Relaxed surfaces of IrFe2 (I4/mmm)

Miller indices refer to the conventional cell with roughly a = 3.0 Å, c = 8.9 Å. A slab's termination, or an adsorbate's site, needn't be the most stable one. Unless it was free, the lattice is the bulk crystal's, which may come from another functional.

A (103) slab (10 Fe and 5 Ir atoms, net moment 35 μB), relaxed in r2SCAN:
15
Lattice="2.9278 0 0 -1.4639 6.3155 0 0 0 22.7933" pbc="T T F"
Fe 0 2.191 7.129
Fe 1.464 0.082 7.174
Ir 1.464 4.313 7.295
Fe 0 0.107 9.249
Ir 1.464 2.216 9.275
Fe 0 4.372 9.33
Ir 1.464 0.208 11.397
Fe 0 2.342 11.41
Fe 1.464 4.389 11.383
Fe 0 0.308 13.544
Fe 1.464 2.359 13.464
Ir 0 4.516 13.518
Ir 0 2.418 15.498
Fe 1.464 0.333 15.62
Fe 1.464 4.54 15.664

A (101) slab (8 Fe and 4 Ir atoms, net moment 28.5 μB), relaxed in r2SCAN:
12
Lattice="2.9278 0 0 -1.4639 4.7689 0 0 0 24.5117" pbc="T T F"
Fe 1.464 1.086 7.267
Ir 1.464 3.93 8.088
Fe 0 1.996 8.984
Fe 1.464 0.127 9.92
Ir 1.464 2.966 10.884
Fe 0 1.036 11.771
Fe 0 4.008 12.741
Ir 1.464 2.078 13.628
Fe 0 0.148 14.591
Fe 0 3.048 15.528
Ir 1.464 1.114 16.424
Fe 1.464 3.958 17.245

A (110) slab (12 Fe and 6 Ir atoms, net moment 42.3 μB), relaxed in r2SCAN:
18
Lattice="4.1405 0 0 -2.0703 4.5386 0 0 0 24.6713" pbc="T T F"
Fe 2.07 1.512 7.12
Fe 0 3.027 7.12
Ir 0 0 7.25
Ir 2.07 0 9.241
Fe 0 1.568 9.212
Fe 2.07 2.971 9.212
Ir 0 0 11.299
Fe 2.07 1.553 11.306
Fe 0 2.986 11.306
Ir 2.07 0 13.373
Fe 0 1.553 13.366
Fe 2.07 2.986 13.366
Ir 0 0 15.43
Fe 2.07 1.568 15.46
Fe 0 2.971 15.46
Ir 2.07 0 17.421
Fe 0 1.512 17.551
Fe 2.07 3.027 17.551

A (213) slab (18 Fe and 9 Ir atoms, net moment 63.7 μB), relaxed in r2SCAN:
27
Lattice="4.9885 0 0 0.8592 6.4901 0 0 0 23.966" pbc="T T F"
Fe 3.738 6.021 7.199
Fe 1.429 1.683 7.277
Ir 5.082 3.851 7.367
Ir 4.11 1.427 8.338
Fe 2.715 3.619 8.295
Fe 1.422 5.791 8.295
Fe 1.855 1.076 9.557
Fe 0.573 3.221 9.643
Ir 4.124 5.399 9.588
Fe 1.86 5.054 10.749
Fe 4.674 0.709 10.777
Ir 3.258 2.877 10.784
Ir 2.411 0.341 11.983
Fe 0.993 2.502 11.976
Fe 4.688 4.67 11.99
Fe 3.821 2.118 13.217
Ir 2.423 4.295 13.182
Fe 1.008 6.464 13.189
Fe 5.108 3.951 14.323
Ir 1.557 1.773 14.378
Fe 3.826 6.097 14.409
Ir 1.571 5.745 15.628
Fe 4.259 1.381 15.671
Fe 2.966 3.554 15.671
Ir 0.599 3.321 16.599
Fe 4.252 5.49 16.689
Fe 1.943 1.152 16.767

A (307) slab (28 Fe and 14 Ir atoms, net moment 98.5 μB), relaxed in r2SCAN:
42
Lattice="2.9278 0 0 -1.4639 17.0411 0 0 0 24.9274" pbc="T T F"
Fe 0 4.921 7.283
Ir 1.464 2.836 7.541
Fe 0 0.7 7.639
Fe 0 15.648 7.934
Ir 1.464 13.59 8.289
Fe 0 11.455 8.355
Fe 1.464 9.34 8.633
Ir 0 7.273 8.923
Fe 1.464 5.178 9.209
Fe 0 3.118 9.54
Ir 1.464 0.967 9.766
Fe 1.464 15.915 9.994
Fe 0 13.885 10.302
Ir 1.464 11.731 10.481
Fe 0 9.628 10.683
Fe 1.464 7.603 10.98
Ir 0 5.473 11.305
Fe 1.464 3.354 11.556
Fe 0 1.342 11.885
Ir 0 16.271 12.121
Fe 1.464 14.147 12.337
Fe 0 12.117 12.591
Ir 1.464 9.994 12.806
Fe 0 7.882 13.042
Fe 1.464 5.87 13.371
Ir 0 3.751 13.622
Fe 1.464 1.62 13.948
Fe 1.464 16.636 14.244
Ir 0 14.534 14.447
Fe 1.464 12.38 14.625
Fe 0 10.349 14.934
Ir 1.464 8.257 15.161
Fe 0 6.106 15.387
Fe 1.464 4.046 15.719
Ir 0 1.951 16.004
Fe 0 16.925 16.294
Ir 0 12.675 16.639
Fe 1.464 14.809 16.572
Fe 1.464 10.617 16.993
Fe 0 8.524 17.288
Ir 1.464 6.388 17.386
Fe 0 4.303 17.644

A (305) slab (26 Fe and 13 Ir atoms, net moment 91.9 μB), relaxed in r2SCAN:
39
Lattice="2.9278 0 0 -1.4639 15.4585 0 0 0 25.7424" pbc="T T F"
Fe 0 5.462 7.315
Ir 1.464 3.434 7.87
Fe 1.464 10.075 8.089
Fe 0 1.327 8.254
Ir 0 8.046 8.588
Fe 0 14.728 8.828
Fe 1.464 6.003 9.18
Ir 1.464 12.714 9.391
Fe 0 4.009 9.806
Fe 0 10.665 9.939
Ir 1.464 1.906 10.318
Fe 1.464 8.669 10.559
Fe 1.464 15.313 10.815
Ir 0 6.606 11.21
Fe 0 13.343 11.377
Fe 1.464 4.549 11.767
Ir 1.464 11.275 11.98
Fe 0 2.597 12.363
Fe 0 9.223 12.533
Ir 1.464 0.532 12.871
Fe 1.464 7.299 13.209
Fe 1.464 13.925 13.38
Ir 0 5.247 13.763
Fe 0 11.974 13.975
Fe 1.464 3.18 14.365
Ir 1.464 9.916 14.532
Fe 0 1.209 14.927
Fe 0 7.853 15.183
Ir 0 14.617 15.424
Fe 1.464 5.857 15.803
Fe 1.464 12.513 15.936
Ir 0 3.808 16.352
Fe 0 10.52 16.562
Fe 1.464 1.795 16.914
Ir 1.464 8.477 17.154
Fe 1.464 15.195 17.488
Fe 0 6.447 17.653
Ir 0 13.089 17.872
Fe 1.464 11.06 18.427

A (316) slab (28 Fe and 14 Ir atoms, net moment 98.9 μB), relaxed in r2SCAN:
42
Lattice="6.483 0 0 -1.1941 7.5992 0 0 0 24.6291" pbc="T T F"
Fe 0.98 5.968 7.234
Fe 1.699 0.893 7.266
Ir 1.33 3.435 7.383
Fe 5.41 4.076 7.936
Fe 5.056 6.606 7.968
Ir 5.867 1.526 8.085
Fe 3.439 2.188 8.648
Fe 3.091 4.71 8.688
Ir 2.653 7.233 8.703
Fe 1.444 0.112 9.531
Fe 1.094 2.599 9.634
Ir 0.659 5.171 9.569
Ir 5.125 3.204 10.336
Fe 4.736 5.744 10.299
Fe 5.589 0.629 10.374
Ir 3.174 1.194 11.119
Fe 2.746 3.746 11.11
Fe 2.413 6.239 11.122
Fe 0.767 1.709 11.923
Ir 0.008 6.756 11.927
Fe 0.424 4.208 11.955
Fe 4.927 2.225 12.706
Ir 4.491 4.777 12.702
Fe 4.076 7.325 12.674
Fe 2.947 0.187 13.519
Ir 2.519 2.74 13.51
Fe 2.087 5.294 13.507
Ir 0.569 0.729 14.293
Fe 0.105 3.304 14.255
Fe -0.236 5.789 14.33
Fe 4.599 1.334 14.995
Fe 4.25 3.821 15.098
Ir 3.841 6.362 15.06
Ir 1.846 4.299 15.926
Fe 1.408 6.823 15.941
Fe 2.255 1.745 15.981
Ir -0.173 2.408 16.544
Fe -0.556 4.927 16.661
Fe -0.91 7.456 16.693
Ir 4.364 0.498 17.246
Fe 3.994 3.04 17.364
Fe 3.52 5.564 17.395

A (314) slab (26 Fe and 13 Ir atoms, net moment 92.1 μB), relaxed in r2SCAN:
39
Lattice="4.9885 0 0 1.7183 9.0976 0 0 0 25.1474" pbc="T T F"
Fe 2.348 7.927 7.275
Ir 4.222 0.963 7.607
Fe 2.864 3.151 7.711
Fe 1.408 5.379 8.095
Ir 5.037 7.525 8.332
Fe 1.869 0.607 8.493
Fe 0.56 2.762 8.764
Ir 4.119 4.862 9.1
Fe 2.759 7.005 9.43
Fe 4.703 0.028 9.774
Ir 3.27 2.212 10.001
Fe 1.85 4.366 10.259
Fe 5.534 6.497 10.587
Ir 4.113 8.66 10.874
Fe 1.005 1.717 11.112
Fe 4.675 3.83 11.417
Ir 3.268 5.969 11.732
Fe 1.857 8.115 12.002
Fe 3.838 1.166 12.308
Ir 2.411 3.313 12.574
Fe 5.973 5.461 12.84
Fe 4.683 7.609 13.146
Ir 1.554 0.658 13.416
Fe 5.135 2.797 13.73
Fe 3.817 4.91 14.035
Ir 2.427 7.065 14.274
Fe 4.277 0.13 14.561
Fe 2.972 2.261 14.888
Ir 1.552 4.415 15.146
Fe 5.107 6.599 15.374
Fe 3.782 8.72 15.717
Ir 0.703 1.765 16.047
Fe 4.262 3.865 16.384
Fe 2.953 6.02 16.655
Ir 6.492 8.2 16.815
Fe 3.414 1.248 17.052
Fe 1.958 3.476 17.437
Ir 5.588 5.664 17.541
Fe 4.192 7.798 17.873

A (116) slab (18 Fe and 9 Ir atoms, net moment 63.7 μB), relaxed in r2SCAN:
27
Lattice="4.1405 0 0 0 7.6924 0 0 0 24.1583" pbc="T T F"
Fe 0 1.67 7.211
Fe 0 6.809 7.296
Ir 0 4.276 7.401
Fe 2.07 0.12 8.298
Ir 2.07 2.678 8.364
Fe 2.07 5.292 8.381
Ir 0 0.993 9.62
Fe 0 6.109 9.605
Fe 0 3.585 9.717
Fe 2.07 4.444 10.838
Ir 2.07 7.034 10.836
Fe 2.07 1.928 10.865
Fe 0 0.257 12.097
Fe 0 2.762 12.061
Ir 0 5.356 12.079
Fe 2.07 1.091 13.293
Ir 2.07 3.677 13.322
Fe 2.07 6.268 13.32
Fe 0 7.127 14.441
Ir 0 2.026 14.538
Fe 0 4.602 14.554
Ir 2.07 0.341 15.794
Fe 2.07 5.419 15.777
Fe 2.07 2.899 15.86
Ir 0 6.436 16.758
Fe 0 1.349 16.947
Fe 0 3.903 16.863

A (102) slab (18 Fe and 9 Ir atoms, net moment 63.5 μB), relaxed in r2SCAN:
27
Lattice="2.9278 0 0 0 10.802 0 0 0 24.9367" pbc="T T F"
Fe 0 5.189 7.282
Ir 1.464 3.124 7.677
Fe 0 0.995 7.909
Fe 1.464 9.704 8.342
Ir 0 7.661 8.772
Fe 1.464 5.585 9.184
Fe 0 3.548 9.651
Ir 1.464 1.411 10.01
Fe 0 10.135 10.369
Fe 1.464 8.133 10.8
Ir 0 6.026 11.258
Fe 1.464 3.927 11.644
Fe 0 1.94 12.099
Ir 1.464 10.648 12.468
Fe 0 8.555 12.838
Fe 1.464 6.567 13.293
Ir 0 4.468 13.679
Fe 1.464 2.362 14.137
Fe 0 0.359 14.568
Ir 1.464 9.084 14.927
Fe 0 6.947 15.286
Fe 1.464 4.909 15.753
Ir 0 2.833 16.165
Fe 1.464 0.791 16.595
Fe 0 9.5 17.028
Ir 1.464 7.37 17.259
Fe 0 5.306 17.654

A (219) slab (26 Fe and 13 Ir atoms, net moment 91.6 μB), relaxed in r2SCAN:
39
Lattice="6.5467 0 0 -1.964 7.4374 0 0 0 23.9733" pbc="T T F"
Fe 4.528 5.714 7.218
Fe 5.817 0.746 7.304
Ir 5.157 3.188 7.405
Fe 1.938 6.67 7.938
Fe 3.249 1.696 8.031
Ir 2.633 4.18 8.115
Fe 1.336 0.199 8.676
Fe 0.697 2.649 8.714
Ir 0.03 5.159 8.748
Fe 5.231 1.316 9.557
Ir 3.928 6.27 9.579
Fe 4.576 3.746 9.689
Fe 2.604 2.324 10.363
Fe 1.962 4.76 10.442
Ir 1.309 7.267 10.365
Ir 0.656 0.856 11.159
Fe 0.018 3.353 11.166
Fe -0.641 5.782 11.183
Ir 4.583 1.898 11.987
Fe 3.932 4.405 11.975
Fe 3.269 6.829 11.998
Fe 2.601 0.443 12.808
Ir 1.962 2.94 12.814
Fe 1.296 5.452 12.791
Fe -1.308 6.474 13.531
Fe 0.014 1.473 13.611
Ir -0.654 3.967 13.609
Fe 4.59 0.05 14.284
Fe 3.935 2.48 14.417
Ir 3.273 4.964 14.394
Ir 0.625 6.074 15.225
Fe 1.921 1.147 15.259
Fe 1.282 3.598 15.298
Fe 5.917 2.1 15.942
Ir 4.568 7.054 15.858
Fe 5.264 4.564 16.036
Ir 4.008 0.608 16.569
Fe 3.348 3.05 16.669
Fe 2.673 5.52 16.755

A (105) slab (14 Fe and 7 Ir atoms, net moment 49.9 μB), relaxed in r2SCAN:
21
Lattice="2.9278 0 0 -1.4639 8.6124 0 0 0 24.6759" pbc="T T F"
Fe 0 1.694 7.249
Ir 1.464 3.653 7.844
Fe 0 5.678 8.198
Fe 1.464 7.68 8.635
Ir 1.464 1.099 9.23
Fe 0 3.195 9.845
Fe 1.464 5.213 10.24
Ir 0 7.266 10.742
Fe 0 0.718 11.353
Fe 1.464 2.708 11.83
Ir 0 4.784 12.338
Fe 1.464 6.859 12.846
Fe 1.464 0.237 13.323
Ir 0 2.302 13.934
Fe 1.464 4.355 14.436
Fe 0 6.372 14.831
Ir 1.464 8.468 15.446
Fe 1.464 1.887 16.041
Fe 0 3.889 16.478
Ir 1.464 5.914 16.832
Fe 0 7.873 17.427
